Relaxed structures from a DFT study of these cases:
- an O vacancy near the interface of amorphous Al2O3 on amorphous In3GaZn2O8
- an O vacancy with added 2 H near the interface of amorphous Al2O3 on amorphous In3GaZn2O8

They can include metastable forms and reference structures, such as a clean host or a free molecule. Learned potentials proposed many of the starting structures, and made any amorphous part.

A periodic cell (Al52Ga10H2In30O157Zn20, charge +2), relaxed in r2SCAN:
271
Lattice="11 0 0 0 11 0 0 0 26.1985" pbc="T T T"
O 0.358 10.014 0.237
In 8.302 3.503 0.263
O 7.497 9.457 0.251
In 2.599 3.658 0.644
O 5.622 7.078 0.622
Zn 6.88 0.219 0.821
Zn 3.634 0.309 0.781
O 9.17 5.234 0.948
O 1.154 7.538 0.979
O 5.928 3.144 1.127
Ga 5.753 5.17 1.056
In 3.59 7.387 1.117
In 9.319 9.155 1.159
O 3.857 5.185 1.412
In 0.093 5.663 1.518
Zn 0.007 2.315 1.623
O 9.135 2.295 1.677
O 3.182 9.609 1.717
H 0.834 7.923 1.812
O 3.27 1.987 1.915
Zn 1.356 10.149 2.009
O 1.041 3.858 2.321
O 5.768 0.087 2.41
O 9.481 7.483 2.367
O 8.817 10.574 2.592
O 0.811 0.851 2.708
Zn 8.42 5.738 2.688
In 5.322 2.111 2.796
O 6.503 5.59 2.769
O 3.91 7.25 3.154
Zn 4.141 5.17 3.436
Ga 2.346 1.593 3.533
Zn 8.844 2.753 3.507
O 0.621 6.488 3.518
O 0.259 9.41 3.557
In 4.251 9.454 3.571
Ga 10.183 10.979 3.787
O 7.143 1.962 3.924
O 9.457 4.542 3.976
Ga 10.21 7.672 4.095
In 7.211 10.713 4.148
O 4.7 3.503 4.192
O 6.14 8.914 4.167
O 3.542 0.369 4.278
In 0.656 4.377 4.371
Zn 2.333 7.088 4.362
O 10.031 1.597 4.61
In 6.43 6.89 4.591
O 2.656 5.261 4.828
O 1.798 2.592 4.957
O 8.552 7.158 4.984
O 2.953 8.714 5.207
Zn 1.192 9.473 5.356
O 9.005 10.238 5.409
In 6.312 2.898 5.622
O 6.864 5.013 5.668
O 10.88 8.061 5.838
O 6.377 0.474 5.98
Zn 4.322 0.515 6.055
In 8.966 4.992 6.066
O 5.106 6.894 6.228
In 3.148 3.926 6.271
O 0.112 4.868 6.305
In 9.179 1.114 6.488
Zn 1.209 1.583 6.59
O 4.531 2.384 6.614
O 8.116 2.982 6.748
In 8.941 8.427 6.832
O 1.132 10.652 6.83
Zn 0.398 6.573 7.109
In 3.905 8.261 7.128
Zn 5.873 5.494 7.321
O 10.627 2.081 7.504
O 9.379 6.433 7.638
O 4.305 10.302 7.591
O 2.147 2.832 7.777
O 1.804 7.768 7.846
O 7.183 8.732 7.888
In 6.446 10.759 8.007
O 4.185 4.724 8.078
Ga 0.954 9.48 8.216
O 8.391 0.533 8.353
In 4.019 2.533 8.725
O 10.194 9.126 8.736
O 5.971 1.711 8.915
In 7.782 2.796 8.863
O 6.841 4.847 8.903
In 0.389 3.03 9.147
O 4.402 8.021 9.211
Zn 8.665 5.601 9.254
O 9.445 3.856 9.715
Zn 2.285 7.511 9.813
In 6.588 8.138 9.848
O 1.838 9.641 9.829
In 3.985 10.093 9.879
O 3.295 1.052 10.002
In 4.821 5.215 10.063
O 6.12 10.175 10.139
In 9.269 0.087 10.182
O 10.89 1.31 10.344
Ga 10.167 8.055 10.318
O 1.864 3.762 10.395
O 8.511 7.21 10.382
O 0.53 6.893 10.576
Zn 1.535 0.432 10.671
O 4.642 3.256 10.723
Zn 5.964 1.644 10.931
O 7.962 1.676 10.858
O 3.211 6.333 11.053
O 6.024 6.515 11.137
O 9.87 9.517 11.491
Ga 3.01 2.78 11.589
In 1.431 5.331 11.844
In 9.203 2.967 11.882
O 3.738 9.541 12.002
Zn 7.868 6.409 12.134
O 2.107 1.321 12.318
In 4.502 7.489 12.302
O 10.85 4 12.398
O 7.924 4.545 12.575
O 5.31 1.237 12.683
O 6.247 8.582 12.687
Zn 5.513 10.353 12.82
O 2.906 4.117 12.852
O 10.001 1.398 13.279
Ga 9.917 8.978 13.283
O 8.703 7.578 13.477
Ga 0.821 1.454 13.585
In 2.455 9.476 13.64
O 0.62 8.393 13.717
O 0.897 5.678 14.002
O 3.399 7.54 14.005
Al 10.941 4.238 14.125
Ga 5.882 2.07 14.196
O 5.672 3.914 14.247
Al 7.521 4.236 14.271
O 7.696 2.427 14.441
Zn 3.848 4.528 14.367
In 7.132 8.51 14.582
O 1.307 10.966 14.561
O 0.897 2.893 14.731
O 6.339 10.459 14.674
O 9.396 9.933 14.807
Al 0.739 7.103 14.935
O 9.42 4.52 14.976
In 9.127 1.088 15.203
O 7.265 5.724 15.347
O 3.045 9.399 15.727
O 10.193 7.263 15.845
Al 3.626 7.647 15.85
O 5.229 1.587 15.918
O 4.035 5.779 15.912
Al 8.965 5.969 15.934
O 5.605 7.695 15.951
O 1.902 6.894 16.219
Al 6.125 0.076 16.282
O 2.976 3.537 16.288
Al 9.749 8.966 16.292
Al 1.792 10.541 16.253
Al 5.759 5.866 16.39
Al 1.192 2.657 16.483
O 8.065 8.487 16.626
O 10.359 2.079 16.707
Al 2.361 5.205 16.695
O 7.806 0.416 16.79
O 2.014 1.157 16.883
Al 4.521 2.889 16.937
O 0.262 9.732 16.934
O 0.615 4.317 17.083
O 5.723 4.194 17.229
Al 9.76 3.59 17.445
O 5.481 9.87 17.404
O 8.877 5.17 17.515
Al 6.521 8.293 17.484
O 8.022 2.901 17.863
O 3.833 7.77 17.865
O 6.614 6.42 17.975
Al 7.257 4.482 18.115
O 2.56 10.279 18.231
Al 7.895 1.24 18.342
Al 4.057 9.427 18.329
O 4.176 2.042 18.433
O 2.522 5.321 18.453
Al 2.516 1.155 18.694
Al 0.803 9.629 18.664
O 1.397 2.58 18.85
Al 2.68 6.983 18.936
Al 1.085 4.387 19.086
O 6.447 0.623 19.183
O 1.301 8.019 19.183
O 6.802 8.57 19.248
O 10.159 3.518 19.258
O 10.124 9.1 19.286
O 9.293 0.904 19.386
O 0.019 5.763 19.532
O 0.742 0.209 19.579
Al 10.854 1.868 19.558
Al 7.198 6.843 19.69
Al 5.035 1.567 19.928
O 7.491 4.766 19.889
Al 10.646 7.463 19.946
Al 9.415 5.069 20.055
O 8.899 6.841 20.1
O 4.503 9.395 20.141
Al 6.354 10.029 20.264
Al 9.45 10.367 20.261
O 3.326 0.908 20.399
O 3.399 6.815 20.542
O 5.881 2.865 20.919
O 1.839 4.313 20.892
O 5.9 6.419 20.863
O 7.939 10.22 21.076
O 0.396 1.91 21.314
Al 6.099 4.67 21.278
Al 4.79 7.798 21.259
Al 0.919 0.197 21.438
O 5.536 0.387 21.408
Al 3.768 10.517 21.479
Al 2.936 5.503 21.616
O 2.054 9.847 21.594
O 0.147 7.467 21.668
O 10.382 10.41 21.747
O 9.753 4.729 21.794
O 6.123 8.778 21.978
Al 1.376 3.101 22.074
Al 6.416 1.735 22.229
O 4.341 4.566 22.189
Al 1.713 8.148 22.373
Al 0.15 5.802 22.624
O 3.612 8.271 22.598
Al 7.537 9.501 22.621
O 8.117 2.128 22.715
O 7.14 4.765 22.807
O 1.931 6.329 22.807
Al 8.7 3.858 22.911
O 2.741 2.366 22.996
O 0.702 4.076 23.328
O 3.936 10.883 23.318
O 8.977 8.876 23.444
Al 10.452 9.982 23.424
O 0.954 0.389 23.488
Al 4.107 3.383 23.491
O 7.017 10.935 23.643
O 5.559 2.362 23.662
Al 2.609 0.837 23.903
O 0.724 8.783 23.946
O 10.241 6.125 24.099
O 4.971 6.348 24.116
Al 8.305 1.134 24.225
Al 6.526 5.682 24.216
Al 4.145 7.83 24.19
Al 9.216 7.421 24.431
Al 5.36 10.711 24.352
O 9.764 0.221 24.608
O 9.317 3.567 24.555
O 7.535 7.056 24.79
O 5.353 9.018 24.827
Al 0.043 3.934 24.924
Al 0.455 0.634 25.33
O 3.981 3.337 25.275
O 2.887 8.03 25.424
O 2.287 0.589 25.594
O 7.426 1.732 25.633
Al 5.659 2.554 25.57
O 6.567 4.528 25.554
Al 1.225 8.59 25.621
O 5.152 0.716 25.806
O 0.345 2.337 25.833
Al 6.54 8.149 25.813
H 9.849 8.045 25.863
O 1.073 4.879 26.018

A periodic cell (Al52Ga10H2In30O157Zn20, charge +2), relaxed in r2SCAN:
271
Lattice="11 0 0 0 11 0 0 0 26.1985" pbc="T T T"
In 8.273 3.518 0.258
In 10.808 6.283 0.282
O 7.536 9.429 0.263
O 0.172 10.034 0.34
O 5.582 7.07 0.563
In 2.649 3.65 0.729
Zn 3.593 0.204 0.751
Zn 6.859 0.178 0.807
O 9.086 5.329 0.786
O 1.239 7.682 0.836
O 5.947 3.134 1.14
Ga 5.788 5.197 1.07
In 3.507 7.368 1.119
In 9.343 9.228 1.23
O 3.885 5.191 1.41
Zn 0.081 2.273 1.633
O 9.231 2.387 1.637
O 3.158 9.561 1.742
O 3.328 1.858 1.781
Zn 1.292 9.896 2.11
O 5.797 0.028 2.405
O 9.567 7.515 2.355
O 1.381 3.456 2.494
Zn 8.591 5.767 2.619
O 8.814 10.651 2.634
O 0.827 0.735 2.704
O 6.64 5.626 2.708
H 0.852 6.938 2.696
In 5.289 2.04 2.789
O 3.997 7.24 3.168
Ga 2.288 1.731 3.438
Zn 4.141 5.167 3.426
Zn 8.834 2.782 3.475
In 4.3 9.54 3.548
O 0.757 6.678 3.63
O 0.189 9.431 3.673
Ga 10.229 0.069 3.773
O 7.146 1.974 3.889
O 9.513 4.565 3.927
O 4.713 3.505 4.13
Ga 10.182 7.78 4.135
O 3.611 0.511 4.191
O 6.154 8.943 4.212
In 7.242 10.731 4.183
In 0.678 4.389 4.266
In 6.429 6.898 4.521
Zn 2.571 7.12 4.548
O 10.03 1.666 4.606
O 2.659 5.256 4.811
O 1.801 2.584 5.014
O 8.555 7.205 4.974
O 3.003 8.845 5.222
Zn 1.194 9.487 5.413
O 9 10.276 5.459
In 6.305 2.933 5.579
O 6.872 5.052 5.632
O 10.866 8.097 5.901
O 6.366 0.522 5.977
Zn 4.306 0.574 6.013
In 8.985 5.016 6.024
O 0.138 4.937 6.2
O 5.06 6.905 6.172
In 3.087 3.929 6.291
In 9.184 1.156 6.487
Zn 1.195 1.6 6.605
O 4.533 2.441 6.605
O 8.105 3.018 6.725
In 8.93 8.452 6.859
O 1.111 10.68 6.875
Zn 0.407 6.592 7.102
In 3.969 8.324 7.144
Zn 5.848 5.51 7.277
O 10.611 2.163 7.496
O 9.382 6.432 7.627
O 4.308 10.371 7.592
O 2.142 2.829 7.821
O 1.829 7.791 7.844
O 7.164 8.755 7.905
In 6.446 10.798 7.998
O 4.166 4.758 8.07
Ga 0.953 9.486 8.239
O 8.394 0.564 8.353
In 4.031 2.551 8.721
In 7.786 2.818 8.845
O 10.19 9.14 8.767
O 5.978 1.738 8.915
O 6.826 4.87 8.871
In 0.382 3.038 9.171
Zn 8.648 5.617 9.235
O 4.419 8.064 9.225
O 9.431 3.874 9.727
Zn 2.297 7.517 9.807
O 1.848 9.653 9.845
In 6.597 8.175 9.882
In 3.99 10.127 9.892
O 3.3 1.086 10.031
In 4.835 5.228 10.045
In 9.261 0.088 10.181
O 6.125 10.216 10.152
O 10.886 1.308 10.343
Ga 10.172 8.058 10.338
O 1.86 3.768 10.411
O 8.515 7.216 10.387
O 0.542 6.903 10.586
Zn 1.532 0.439 10.683
O 4.652 3.275 10.722
Zn 5.974 1.662 10.934
O 7.966 1.681 10.862
O 3.22 6.338 11.046
O 6.033 6.52 11.135
O 9.865 9.522 11.505
Ga 3.019 2.773 11.581
In 1.439 5.332 11.849
In 9.203 2.97 11.882
O 3.744 9.546 12.011
Zn 7.873 6.4 12.131
O 2.107 1.321 12.329
In 4.506 7.49 12.296
O 10.849 4 12.404
O 7.922 4.542 12.589
O 5.314 1.244 12.686
O 6.256 8.588 12.671
Zn 5.518 10.36 12.814
O 2.907 4.106 12.855
O 10.005 1.401 13.292
Ga 9.917 8.975 13.29
O 8.702 7.571 13.483
Ga 0.826 1.449 13.598
In 2.458 9.465 13.643
O 0.621 8.384 13.722
O 0.904 5.666 14.009
O 3.407 7.527 14.005
Al 10.944 4.229 14.13
Ga 5.879 2.068 14.204
O 5.671 3.912 14.269
Al 7.523 4.227 14.282
Zn 3.847 4.533 14.36
O 7.694 2.421 14.454
In 7.125 8.498 14.577
O 1.309 10.953 14.566
O 0.892 2.885 14.75
O 6.325 10.439 14.677
O 9.396 9.929 14.814
Al 0.738 7.093 14.938
O 9.425 4.508 14.99
In 9.134 1.088 15.21
O 7.268 5.711 15.36
O 3.049 9.381 15.734
O 10.195 7.252 15.847
Al 3.625 7.626 15.85
O 5.226 1.575 15.923
O 4.032 5.761 15.919
Al 8.966 5.962 15.941
O 5.605 7.671 15.957
O 1.9 6.883 16.223
Al 6.121 0.061 16.283
O 2.966 3.526 16.308
Al 9.747 8.952 16.291
Al 1.793 10.524 16.255
Al 5.758 5.841 16.396
Al 1.194 2.649 16.502
O 8.065 8.469 16.624
O 10.362 2.07 16.738
Al 2.354 5.195 16.705
O 7.803 0.408 16.782
O 2.014 1.141 16.884
Al 4.519 2.88 16.941
O 0.265 9.707 16.935
O 0.606 4.314 17.099
O 5.725 4.178 17.244
O 5.484 9.846 17.404
Al 9.767 3.597 17.452
O 8.885 5.175 17.528
Al 6.525 8.267 17.483
O 8.031 2.901 17.863
O 3.826 7.74 17.871
O 6.619 6.395 17.989
Al 7.266 4.479 18.125
O 2.555 10.258 18.224
Al 7.889 1.238 18.328
Al 4.049 9.402 18.307
O 4.17 2.031 18.435
O 2.511 5.307 18.464
Al 2.514 1.138 18.687
Al 0.804 9.6 18.66
O 1.394 2.568 18.841
Al 2.684 6.96 18.962
Al 1.085 4.374 19.108
O 6.44 0.612 19.159
O 1.317 8.011 19.241
O 6.806 8.542 19.245
O 10.162 3.519 19.281
O 10.125 9.067 19.283
O 9.291 0.888 19.363
Al 10.846 1.855 19.529
O 0.739 0.192 19.555
O 0.034 5.754 19.594
Al 7.206 6.821 19.706
Al 5.034 1.549 19.922
O 7.516 4.743 19.908
Al 10.656 7.454 20.002
Al 9.426 5.062 20.102
O 4.487 9.366 20.117
O 8.903 6.83 20.151
Al 6.338 10.008 20.232
Al 9.43 10.347 20.227
O 3.315 0.89 20.392
O 3.415 6.753 20.555
O 5.9 2.827 20.923
O 1.855 4.274 20.917
O 5.908 6.374 20.875
O 7.921 10.228 21.045
Al 4.791 7.76 21.244
O 0.382 1.896 21.292
Al 6.113 4.623 21.291
Al 0.896 0.184 21.398
O 5.524 0.357 21.38
Al 3.769 10.488 21.457
O 2.043 9.864 21.639
Al 2.952 5.462 21.653
O 0.141 7.461 21.743
O 10.37 10.381 21.704
O 9.77 4.755 21.871
O 6.123 8.758 21.93
Al 1.394 3.043 22.076
Al 6.426 1.678 22.231
O 4.326 4.47 22.213
Al 1.719 8.143 22.441
O 3.615 8.273 22.566
Al 7.504 9.517 22.587
O 8.128 2.111 22.705
Al 0.184 5.773 22.695
O 7.167 4.718 22.816
O 1.944 6.302 22.84
Al 8.722 3.807 22.93
O 2.699 2.243 23.053
O 0.725 4.022 23.347
O 3.954 10.842 23.293
O 8.955 8.882 23.379
Al 10.448 9.964 23.38
O 0.847 0.4 23.472
Al 4.08 3.273 23.503
O 7.007 10.973 23.583
O 5.556 2.296 23.669
Al 2.533 0.639 23.874
O 4.991 6.348 23.983
O 0.747 8.829 24.007
Al 4.247 7.862 24.139
Al 8.296 1.137 24.228
Al 6.51 5.649 24.191
O 10.31 6.203 24.218
Al 5.372 10.729 24.33
Al 9.16 7.463 24.356
O 9.702 0.157 24.597
O 9.393 3.433 24.564
O 5.494 9.024 24.734
O 7.528 7.021 24.753
Al 0.148 3.591 24.922
O 3.95 3.277 25.284
Al 0.356 0.448 25.355
O 3.06 8.128 25.375
O 6.531 4.494 25.523
O 2.204 10.9 25.484
O 7.414 1.708 25.647
Al 5.641 2.54 25.594
Al 1.516 8.943 25.646
O 5.115 0.684 25.8
O 0.555 2.107 25.833
Al 6.569 8.13 25.815
H 9.721 7.98 25.861
O 0.989 4.646 26.055

A periodic cell (Al52Ga10H2In30O157Zn20), relaxed in r2SCAN:
271
Lattice="11 0 0 0 11 0 0 0 26.1985" pbc="T T T"
O 7.51 9.479 0.225
O 0.371 10.024 0.198
In 8.278 3.529 0.262
In 2.592 3.663 0.647
O 5.6 7.085 0.575
Zn 3.65 0.314 0.797
Zn 6.944 0.254 0.861
O 9.158 5.268 0.898
O 1.136 7.535 0.942
Ga 5.737 5.176 1.044
O 5.923 3.151 1.11
In 3.575 7.402 1.121
In 9.319 9.167 1.178
O 3.846 5.198 1.393
In 0.082 5.655 1.515
Zn 10.991 2.314 1.621
O 9.117 2.319 1.664
O 3.174 9.601 1.696
H 0.823 7.924 1.776
O 3.26 1.994 1.905
Zn 1.349 10.142 2.014
O 1.03 3.856 2.307
O 5.752 0.114 2.377
O 9.453 7.492 2.367
O 8.788 10.622 2.564
O 0.797 0.852 2.69
O 6.496 5.591 2.736
Zn 8.41 5.753 2.663
In 5.306 2.13 2.799
O 3.903 7.248 3.158
Zn 4.137 5.195 3.44
Ga 2.331 1.591 3.528
Zn 8.828 2.771 3.505
O 0.607 6.495 3.502
O 0.226 9.413 3.54
In 4.233 9.455 3.58
Ga 10.16 10.994 3.783
O 7.129 1.974 3.923
O 9.445 4.564 3.952
Ga 10.201 7.676 4.095
O 6.142 8.917 4.124
In 7.186 10.726 4.147
O 4.687 3.525 4.195
O 3.538 0.378 4.272
In 0.64 4.378 4.37
Zn 2.314 7.1 4.368
O 10.028 1.624 4.599
In 6.417 6.897 4.585
O 2.629 5.272 4.822
O 1.79 2.596 4.954
O 8.547 7.165 4.995
O 2.948 8.719 5.22
Zn 1.183 9.487 5.341
O 8.999 10.252 5.39
In 6.304 2.904 5.629
O 6.846 5.02 5.667
O 10.883 8.068 5.84
O 6.359 0.478 5.987
Zn 4.304 0.515 6.06
In 8.949 5.022 6.051
In 3.152 3.938 6.257
O 0.086 4.857 6.314
O 5.127 6.935 6.259
In 9.165 1.129 6.472
Zn 1.222 1.574 6.58
O 4.519 2.387 6.617
O 8.126 3 6.75
In 8.928 8.444 6.83
O 1.18 10.642 6.837
Zn 0.392 6.571 7.107
In 3.89 8.274 7.154
Zn 5.874 5.515 7.329
O 10.645 1.973 7.553
O 9.379 6.46 7.645
O 4.29 10.325 7.629
O 2.135 2.853 7.771
O 1.789 7.765 7.883
O 7.19 8.761 7.936
In 6.429 10.774 8.021
O 4.188 4.731 8.09
Ga 0.955 9.484 8.225
O 8.369 0.558 8.347
In 4.012 2.554 8.722
O 10.189 9.166 8.782
O 5.957 1.724 8.921
In 7.783 2.8 8.859
O 6.846 4.85 8.915
In 0.391 3.047 9.121
Zn 8.663 5.619 9.244
O 4.381 8.044 9.264
O 9.458 3.873 9.712
Zn 2.305 7.499 9.829
In 6.59 8.165 9.888
O 1.82 9.678 9.852
In 3.958 10.132 9.891
O 3.253 1.109 10.043
In 9.275 0.07 10.149
In 4.853 5.215 10.066
O 6.089 10.209 10.193
Ga 10.186 8.057 10.34
O 10.833 1.381 10.427
O 1.856 3.74 10.411
O 8.53 7.209 10.414
O 0.559 6.907 10.635
Zn 1.472 0.449 10.679
O 4.658 3.262 10.741
Zn 5.981 1.665 10.936
O 7.966 1.675 10.863
O 3.228 6.308 11.083
O 6.047 6.505 11.173
O 9.895 9.518 11.525
Ga 3.017 2.724 11.565
In 9.273 2.943 11.829
In 1.454 5.303 11.856
O 3.741 9.546 12.021
Zn 7.893 6.367 12.134
O 2.1 1.279 12.344
In 4.511 7.498 12.294
O 10.855 4.025 12.444
O 7.977 4.51 12.611
O 5.31 1.245 12.695
O 6.262 8.593 12.685
Zn 5.538 10.363 12.773
O 2.892 4.045 12.866
O 10.008 1.411 13.32
Ga 9.928 8.948 13.292
O 8.713 7.543 13.511
Ga 0.828 1.437 13.611
In 2.454 9.469 13.639
O 0.628 8.367 13.754
O 3.412 7.534 14.01
O 0.95 5.636 14.084
Ga 5.884 2.058 14.21
Al 10.961 4.216 14.169
O 5.684 3.906 14.262
Al 7.539 4.204 14.289
Zn 3.864 4.53 14.328
O 7.688 2.409 14.514
In 7.143 8.517 14.571
O 1.294 10.938 14.581
O 6.351 10.462 14.675
O 0.904 2.862 14.772
O 9.398 9.911 14.818
Al 0.756 7.084 14.969
O 9.451 4.482 15.06
In 9.142 1.072 15.219
O 7.281 5.688 15.37
O 3.061 9.39 15.737
Al 3.64 7.639 15.842
O 5.229 1.573 15.936
O 4.039 5.759 15.897
O 10.211 7.244 15.88
O 5.616 7.675 15.943
Al 8.97 5.966 15.959
Al 6.136 0.067 16.284
O 2.974 3.519 16.319
O 1.923 6.902 16.255
Al 9.756 8.95 16.299
Al 1.798 10.519 16.257
Al 5.761 5.844 16.382
Al 1.209 2.639 16.523
O 8.074 8.458 16.631
O 10.373 2.053 16.75
Al 2.369 5.194 16.684
O 7.818 0.392 16.803
O 2.031 1.129 16.893
Al 4.519 2.873 16.95
O 0.268 9.718 16.944
O 0.617 4.316 17.086
O 5.715 4.182 17.243
Al 9.764 3.595 17.414
O 5.49 9.854 17.398
Al 6.524 8.274 17.477
O 8.88 5.177 17.551
O 8.023 2.896 17.847
O 3.858 7.753 17.868
O 6.609 6.407 17.973
Al 7.255 4.472 18.116
O 2.569 10.256 18.244
Al 7.898 1.237 18.341
Al 4.069 9.412 18.323
O 4.176 2.024 18.445
O 2.53 5.31 18.447
Al 2.516 1.133 18.704
Al 0.812 9.621 18.671
O 1.404 2.575 18.824
Al 2.685 6.974 18.922
Al 1.084 4.384 19.071
O 6.45 0.614 19.177
O 10.164 3.513 19.239
O 1.304 8.006 19.173
O 6.806 8.559 19.24
O 10.13 9.098 19.289
O 9.294 0.9 19.386
Al 10.855 1.865 19.533
O 0.021 5.76 19.516
O 0.752 0.212 19.567
Al 7.197 6.833 19.684
Al 5.037 1.55 19.937
O 7.487 4.755 19.887
Al 10.647 7.455 19.936
Al 9.415 5.061 20.026
O 8.899 6.834 20.083
O 4.507 9.384 20.133
Al 6.354 10.014 20.262
Al 9.451 10.365 20.26
O 3.32 0.894 20.409
O 3.4 6.808 20.533
O 5.888 2.849 20.915
O 1.835 4.309 20.879
O 5.899 6.409 20.852
O 7.94 10.216 21.069
O 0.398 1.913 21.291
Al 6.097 4.658 21.274
Al 4.793 7.786 21.258
Al 0.926 0.203 21.441
O 5.536 0.373 21.396
Al 3.763 10.492 21.482
Al 2.932 5.497 21.604
O 2.044 9.833 21.567
O 0.145 7.463 21.652
O 10.386 10.415 21.738
O 9.753 4.723 21.766
O 6.132 8.773 21.957
Al 1.369 3.102 22.067
Al 6.425 1.714 22.231
O 4.338 4.554 22.161
Al 1.706 8.147 22.366
Al 0.139 5.799 22.612
O 3.611 8.289 22.58
Al 7.532 9.51 22.622
O 8.123 2.137 22.691
O 7.141 4.774 22.792
O 1.926 6.325 22.79
Al 8.7 3.868 22.897
O 2.741 2.375 22.978
O 0.685 4.074 23.316
O 3.939 10.888 23.306
O 8.972 8.882 23.43
Al 10.448 9.98 23.416
O 0.974 0.392 23.46
Al 4.11 3.385 23.48
O 5.558 2.362 23.644
O 7.015 10.966 23.614
Al 2.621 0.852 23.9
O 0.724 8.781 23.923
O 4.973 6.366 24.03
O 10.203 6.128 24.057
Al 8.322 1.165 24.218
Al 6.522 5.697 24.2
Al 4.154 7.847 24.177
Al 9.208 7.432 24.436
Al 5.364 10.733 24.353
O 9.308 3.552 24.536
O 9.773 0.233 24.576
O 7.523 7.073 24.775
O 5.37 9.031 24.794
Al 0.035 3.907 24.921
Al 0.467 0.626 25.326
O 3.977 3.349 25.254
O 2.889 8.039 25.394
O 6.545 4.533 25.522
O 2.299 0.607 25.583
O 7.428 1.743 25.619
Al 5.65 2.557 25.565
Al 1.23 8.597 25.605
O 5.145 0.735 25.788
O 0.324 2.322 25.815
H 9.847 8.065 25.835
Al 6.543 8.171 25.812
O 1.056 4.869 25.996
